Relaxed structures from a DFT study of these cases:
- trichloro(cyclopentadienyl)hafnium adsorbed on a full inhibitor layer of acetylacetone (enol) (bound by Hacac + NH2* → C5H7O2* + NH3; 3.4 per nm²) on amorphous Si3N4 with 4.3 NH2 and 4.3 NH per nm²
- the reaction [C5H7O2]* + HfCpCl3 → Cl* + [C5H7O2]Hf(C5H5)Cl2 (HfCpCl3 = trichloro(cyclopentadienyl)hafnium) at a full inhibitor layer of acetylacetone (enol) (bound by Hacac + NH2* → C5H7O2* + NH3; 3.4 per nm²) on amorphous Si3N4 with 4.3 NH2 and 4.3 NH per nm²
- the reaction N-H* + HfCpCl3 → N-Hf(C5H5)Cl2* + HCl (HfCpCl3 = trichloro(cyclopentadienyl)hafnium) at a full inhibitor layer of acetylacetone (enol) (bound by Hacac + NH2* → C5H7O2* + NH3; 3.4 per nm²) on amorphous Si3N4 with 4.3 NH2 and 4.3 NH per nm²
- trichloro(cyclopentadienyl)hafnium adsorbed on a full inhibitor layer of acetylacetone (enol) (bound by Hacac + NH2* → C5H7O2* + NH3; 3.4 per nm²), less one molecule per cell, on amorphous Si3N4 with 4.3 NH2 and 4.3 NH per nm²
- the reaction N-H* + HfCpCl3 → N-Hf(C5H5)Cl2* + HCl (HfCpCl3 = trichloro(cyclopentadienyl)hafnium) at a full inhibitor layer of acetylacetone (enol) (bound by Hacac + NH2* → C5H7O2* + NH3; 3.4 per nm²), less one molecule per cell, on amorphous Si3N4 with 4.3 NH2 and 4.3 NH per nm²
- the reaction [C5H7O2]* + HfCpCl3 → Cl* + [C5H7O2]Hf(C5H5)Cl2 (HfCpCl3 = trichloro(cyclopentadienyl)hafnium) at a full inhibitor layer of acetylacetone (enol) (bound by Hacac + NH2* → C5H7O2* + NH3; 3.4 per nm²), less one molecule per cell, on amorphous Si3N4 with 4.3 NH2 and 4.3 NH per nm²

They can include metastable forms and reference structures, such as a clean host or a free molecule. Learned potentials proposed many of the starting structures, and made any amorphous part.

A slab (C20Cl3H48HfN43O6Si31), relaxed in r2SCAN+rVV10 with the first 39 atoms held:
152
Lattice="10.7284 0 0 0.5929 10.8538 0 0 0 30" pbc="T T F"
H 2.188 4.547 6
H 5.754 2.33 6.18
H 10.494 4.261 6.169
H 3.997 7.335 6.398
H 6.981 8.052 6.418
H 3.483 2.948 6.589
H 6.258 10.457 6.727
H 5.228 4.859 6.786
Si 1.007 4.577 6.898
H 1.956 8.568 7.009
H 10.335 1.802 7.178
N 3.734 6.919 7.282
Si 5.192 1.868 7.478
N 3.711 2.662 7.536
N 8.811 6.255 7.483
H 2.967 10.382 7.474
N 5.474 0.144 7.553
H 8.732 0.884 7.606
H 11.187 8.916 7.608
N 0.959 6.191 7.706
Si 7.428 7.49 7.714
N 8.138 0.096 7.828
Si 4.791 5.75 7.882
Si 2.231 7.385 7.867
N 10.335 8.554 8.019
N 1.193 3.546 8.275
Si 10.277 6.88 8.401
N 3.258 10.443 8.433
Si 10.619 2.415 8.501
N 6.178 6.616 8.522
Si 6.697 0.455 8.707
N 6.376 2.136 8.839
Si 2.889 3.427 8.774
Si 9.291 9.658 8.783
Si 8.696 4.95 8.914
N 7.897 8.588 8.904
N 9.094 3.269 8.985
N 3.942 4.813 9.137
N 2.371 7.853 9.543
Si 2.258 0.795 9.611
N 0.535 1.132 9.557
Si 3.487 9.261 9.63
Si 7.5 3.026 9.837
N 9.803 5.962 9.785
N 7.275 4.738 9.892
N 3.062 2.267 10.003
N 4.985 8.636 10.009
Si 6.643 8.918 10.039
Si 6.426 6.198 10.214
N 7.106 10.53 10.347
N 9.649 10.509 10.324
Si 3.931 5.1 10.827
N 3.431 10.566 10.795
Si 10.534 0.255 10.9
Si 1.964 7.082 11.118
N 7.05 7.586 11.087
N 5.015 6.293 11.242
N 2.318 5.353 11.335
N 7.805 2.446 11.449
Si 10.037 5.758 11.447
Si 8.425 10.333 11.518
Si 3.673 2.447 11.614
N 4.656 3.785 11.57
Si 4.707 7.954 11.624
N 0.972 9.677 11.625
N 10.536 4.123 11.805
N 11.105 7.065 11.756
N 3.041 8.001 12.148
N 4.755 1.265 12.227
Si 4.403 10.692 12.233
N 10.516 1.367 12.266
Si 9.449 2.778 12.278
H 5.176 3.982 12.421
Si 1.438 4.245 12.375
N 8.953 8.855 12.392
Si 6.469 1.769 12.539
N 8.716 6.016 12.504
Si 7.92 7.498 12.524
Si 10.641 8.579 12.452
N 2.243 2.714 12.604
N 5.305 9.274 12.592
N 7.407 0.392 12.91
Si 2.149 9.36 12.868
Si 1.306 1.373 13.19
H 8.542 5.279 13.18
N 2.964 10.832 13.289
H 5.289 9.056 13.6
H 7.817 10.652 13.708
N 6.196 2.896 13.799
N 9.027 3.234 13.874
O 1.246 4.82 13.946
H 3.969 4.75 13.867
O 6.985 7.536 13.923
N 0.864 8.824 13.891
H 3.41 6.414 13.985
H 6.959 3.446 14.169
H 8.624 2.489 14.426
H 9.768 3.651 14.442
H 5.459 2.719 14.463
C 3.491 5.472 14.535
H 0.948 8.234 14.71
O 0.823 1.585 14.786
C 2.141 4.991 14.933
H 9.455 7.354 14.933
H 9.42 0.401 15.134
H 3.237 2.312 15.237
C 7.334 7.382 15.209
O 4.584 8.631 15.154
H 8.76 5.772 15.253
H 4.132 5.619 15.402
C 8.685 6.832 15.506
H 3.493 0.584 15.55
C 1.507 1.239 15.874
C 2.981 1.486 15.9
C 9.206 0.733 16.153
H 9.216 1.825 16.155
O 10.287 4.098 16.209
C 1.839 4.774 16.237
C 6.487 7.693 16.23
C 5.156 8.264 16.186
H 8.24 0.354 16.484
H 8.929 6.94 16.559
C 0.593 4.335 16.835
C 0.903 0.64 16.944
H 3.312 1.708 16.914
H 2.637 4.992 16.937
C 10.269 0.256 17.079
H 6.868 7.474 17.219
Cl 0.838 7.773 17.297
H 3.58 9.034 17.402
C 4.453 8.395 17.508
H 1.542 0.387 17.781
H 4.102 7.413 17.84
O 10.502 10.37 18.03
C 0.629 4.171 18.333
H 5.114 8.767 18.292
H 1.376 3.424 18.613
H 8.198 8.94 18.596
H 10.383 3.857 18.701
H 0.933 5.11 18.805
H 9.193 6.479 19.017
Hf 0.487 8.883 19.438
C 8.726 8.609 19.477
C 9.262 7.318 19.692
Cl 2.312 7.552 20.264
Cl 1.502 10.82 20.431
C 9.083 9.422 20.575
H 8.86 10.472 20.688
C 9.946 7.333 20.929
H 10.491 6.51 21.362
C 9.839 8.633 21.475
H 10.287 8.973 22.395

A slab (C20Cl3H48HfN43O6Si31), relaxed in r2SCAN+rVV10 with the first 39 atoms held:
152
Lattice="10.7284 0 0 0.5929 10.8538 0 0 0 30" pbc="T T F"
H 2.188 4.547 6
H 5.754 2.33 6.18
H 10.494 4.261 6.169
H 3.997 7.335 6.398
H 6.981 8.052 6.418
H 3.483 2.948 6.589
H 6.258 10.457 6.727
H 5.228 4.859 6.786
Si 1.007 4.577 6.898
H 1.956 8.568 7.009
H 10.335 1.802 7.178
N 3.734 6.919 7.282
Si 5.192 1.868 7.478
N 3.711 2.662 7.536
N 8.811 6.255 7.483
H 2.967 10.382 7.474
N 5.474 0.144 7.553
H 8.732 0.884 7.606
H 11.187 8.916 7.608
N 0.959 6.191 7.706
Si 7.428 7.49 7.714
N 8.138 0.096 7.828
Si 4.791 5.75 7.882
Si 2.231 7.385 7.867
N 10.335 8.554 8.019
N 1.193 3.546 8.275
Si 10.277 6.88 8.401
N 3.258 10.443 8.433
Si 10.619 2.415 8.501
N 6.178 6.616 8.522
Si 6.697 0.455 8.707
N 6.376 2.136 8.839
Si 2.889 3.427 8.774
Si 9.291 9.658 8.783
Si 8.696 4.95 8.914
N 7.897 8.588 8.904
N 9.094 3.269 8.985
N 3.942 4.813 9.137
N 2.371 7.853 9.543
Si 2.262 0.795 9.611
N 0.542 1.134 9.552
Si 3.488 9.26 9.631
Si 7.499 3.026 9.84
N 9.793 5.969 9.791
N 7.276 4.74 9.897
N 3.069 2.265 10
N 4.983 8.628 10.004
Si 6.641 8.923 10.038
Si 6.425 6.2 10.216
N 7.109 10.533 10.339
N 9.651 10.522 10.311
Si 3.934 5.094 10.828
N 3.426 10.562 10.801
Si 10.536 0.255 10.888
Si 1.968 7.079 11.109
N 7.035 7.593 11.101
N 5.016 6.287 11.248
N 2.318 5.35 11.322
N 7.801 2.446 11.45
Si 10.031 5.761 11.455
Si 8.433 10.341 11.509
Si 3.674 2.449 11.613
N 4.658 3.786 11.582
Si 4.721 7.95 11.627
N 0.971 9.676 11.614
N 10.519 4.123 11.807
N 11.113 7.058 11.751
N 3.046 8.003 12.139
N 4.747 1.265 12.225
Si 4.387 10.705 12.248
N 10.512 1.36 12.252
Si 9.442 2.766 12.279
N 8.969 8.854 12.347
H 5.156 3.978 12.449
Si 1.431 4.248 12.356
Si 10.646 8.572 12.437
Si 6.467 1.751 12.541
N 8.728 6.035 12.543
Si 7.932 7.518 12.528
N 2.232 2.719 12.585
N 5.273 9.285 12.586
N 7.402 0.375 12.902
Si 2.145 9.364 12.851
Si 1.291 1.384 13.178
H 8.562 5.314 13.234
N 2.945 10.839 13.298
H 5.741 9.275 13.49
H 7.761 10.647 13.703
N 6.2 2.872 13.814
H 3.463 6.364 13.812
N 9.044 3.153 13.897
O 1.234 4.863 13.908
O 7.043 7.715 13.915
N 0.87 8.807 13.881
H 3.966 4.692 14.06
H 7.047 3.275 14.2
H 9.718 3.699 14.436
H 8.784 2.351 14.457
H 5.57 2.547 14.537
C 3.466 5.543 14.535
H 6.581 5.231 14.556
H 0.961 8.159 14.653
O 0.81 1.641 14.764
C 2.068 5.185 14.901
H 3.108 2.765 15.129
C 6.832 7.245 15.147
O 6.315 10.187 15.105
H 9.662 0.095 15.257
H 8.143 5.566 15.325
H 3.607 1.087 15.374
H 4.034 5.84 15.415
C 7.072 5.796 15.351
C 1.574 1.465 15.842
C 2.999 1.902 15.783
O 10.103 4.574 16.056
C 6.386 8.05 16.147
C 6.164 9.482 16.112
H 9.144 1.493 16.202
C 1.664 5.198 16.198
C 9.396 0.431 16.262
H 6.691 5.466 16.316
H 9.137 10.722 16.636
C 0.364 4.852 16.736
H 3.367 2.14 16.78
H 2.412 5.501 16.919
C 1.092 0.874 16.972
H 6.199 7.562 17.096
C 10.549 0.271 17.193
H 5.221 0.323 17.369
C 5.695 10.096 17.399
H 4.635 9.848 17.538
H 1.795 0.806 17.793
Cl 2.243 8.341 17.894
C 0.279 4.824 18.24
O 10.954 10.433 18.228
H 6.208 9.679 18.266
H 0.758 3.911 18.611
H 9.968 4.819 18.561
H 0.816 5.67 18.671
H 10.035 7.62 19.315
Hf 1.547 9.71 19.814
C 10.466 8.066 20.198
Cl 0.909 1.214 20.359
Cl 3.827 9.634 20.539
H 9.243 9.904 20.477
H 1.45 6.712 20.662
C 10.048 9.268 20.811
C 0.87 7.59 20.902
C 10.917 9.535 21.894
C 1.147 8.498 21.951
H 10.882 10.402 22.534
H 1.971 8.432 22.642

A slab (C15H43N43O6Si31), relaxed in r2SCAN+rVV10 with the first 39 atoms held:
138
Lattice="10.7284 0 0 0.5929 10.8538 0 0 0 27.5" pbc="T T F"
H 2.188 4.547 6
H 5.754 2.33 6.18
H 10.494 4.261 6.169
H 3.997 7.335 6.398
H 6.981 8.052 6.417
H 3.483 2.948 6.589
H 6.258 10.457 6.727
H 5.228 4.859 6.786
Si 1.007 4.577 6.898
H 1.956 8.568 7.009
H 10.335 1.802 7.178
N 3.734 6.919 7.282
Si 5.192 1.868 7.478
N 3.711 2.662 7.536
N 8.811 6.255 7.483
H 2.967 10.382 7.474
N 5.474 0.144 7.553
H 8.732 0.884 7.605
H 11.187 8.916 7.608
N 0.959 6.191 7.706
Si 7.428 7.49 7.714
N 8.138 0.096 7.828
Si 4.791 5.75 7.882
Si 2.231 7.385 7.867
N 10.335 8.554 8.019
N 1.193 3.546 8.275
Si 10.277 6.88 8.401
N 3.258 10.443 8.433
Si 10.619 2.415 8.501
N 6.178 6.616 8.522
Si 6.697 0.455 8.707
N 6.376 2.136 8.839
Si 2.889 3.427 8.774
Si 9.291 9.658 8.783
Si 8.696 4.95 8.914
N 7.897 8.588 8.904
N 9.094 3.269 8.985
N 3.942 4.813 9.137
N 2.371 7.853 9.543
Si 2.258 0.797 9.61
N 0.537 1.133 9.557
Si 3.486 9.263 9.632
Si 7.501 3.026 9.841
N 9.794 5.966 9.79
N 7.275 4.738 9.895
N 3.065 2.267 10.002
N 4.986 8.641 10.013
Si 6.645 8.918 10.039
Si 6.426 6.198 10.215
N 7.107 10.531 10.346
N 9.652 10.511 10.321
Si 3.931 5.097 10.825
N 3.425 10.567 10.798
Si 10.535 0.258 10.901
Si 1.962 7.077 11.109
N 7.051 7.585 11.089
N 5.013 6.293 11.238
N 2.312 5.347 11.315
N 7.801 2.448 11.454
Si 10.024 5.76 11.455
Si 8.428 10.341 11.515
Si 3.666 2.449 11.617
N 4.65 3.787 11.581
Si 4.702 7.953 11.623
N 0.972 9.683 11.638
N 11.103 7.062 11.743
N 10.517 4.122 11.809
N 3.037 7.991 12.143
N 4.747 1.267 12.235
Si 4.39 10.697 12.241
N 10.506 1.363 12.263
Si 9.443 2.77 12.294
Si 1.43 4.24 12.349
H 5.155 3.993 12.441
Si 10.645 8.571 12.441
N 8.959 8.864 12.385
Si 6.464 1.774 12.544
N 8.721 6.036 12.54
Si 7.917 7.517 12.53
N 2.227 2.712 12.595
N 5.289 9.276 12.602
N 7.399 0.392 12.906
Si 2.153 9.349 12.873
Si 1.289 1.373 13.207
H 8.554 5.324 13.243
N 2.958 10.829 13.301
H 5.223 9.032 13.597
H 7.816 10.659 13.711
N 6.21 2.903 13.805
H 3.692 6.095 13.767
N 9.049 3.19 13.907
O 1.24 4.883 13.895
O 6.966 7.573 13.919
N 0.872 8.781 13.891
H 3.848 4.36 14.07
H 7.018 3.393 14.172
H 9.732 3.741 14.429
H 8.762 2.42 14.498
H 5.511 2.697 14.503
C 3.53 5.308 14.507
H 0.996 8.09 14.62
O 0.808 1.614 14.78
H 9.476 0.14 14.92
C 2.09 5.224 14.862
O 4.352 8.278 15.02
H 9.31 8.473 14.979
H 3.497 1.488 15.142
H 9.181 6.725 15.177
C 7.323 7.766 15.195
H 4.144 5.523 15.379
C 8.772 7.682 15.508
C 1.517 1.212 15.863
C 9.297 0.232 15.994
C 2.88 1.804 15.991
H 2.806 2.894 15.968
O 10.109 4.81 16.023
C 1.652 5.489 16.123
C 4.975 8.186 16.079
H 9.2 1.297 16.221
C 6.41 8.014 16.179
H 8.979 10.556 16.27
C 0.307 5.332 16.641
H 8.968 7.807 16.569
C 1.018 0.342 16.764
H 2.404 5.833 16.821
C 11.049 10.508 16.764
H 3.362 1.492 16.916
H 6.826 8.077 17.176
H 3.18 8.494 17.212
C 4.228 8.259 17.391
O 10.902 9.497 17.444
H 1.675 0.048 17.574
H 4.309 7.302 17.916
C 10.817 5.857 18.04
H 4.674 9.009 18.048
H 11.057 6.924 18.081
H 9.782 5.698 18.334
H 0.752 5.35 18.745
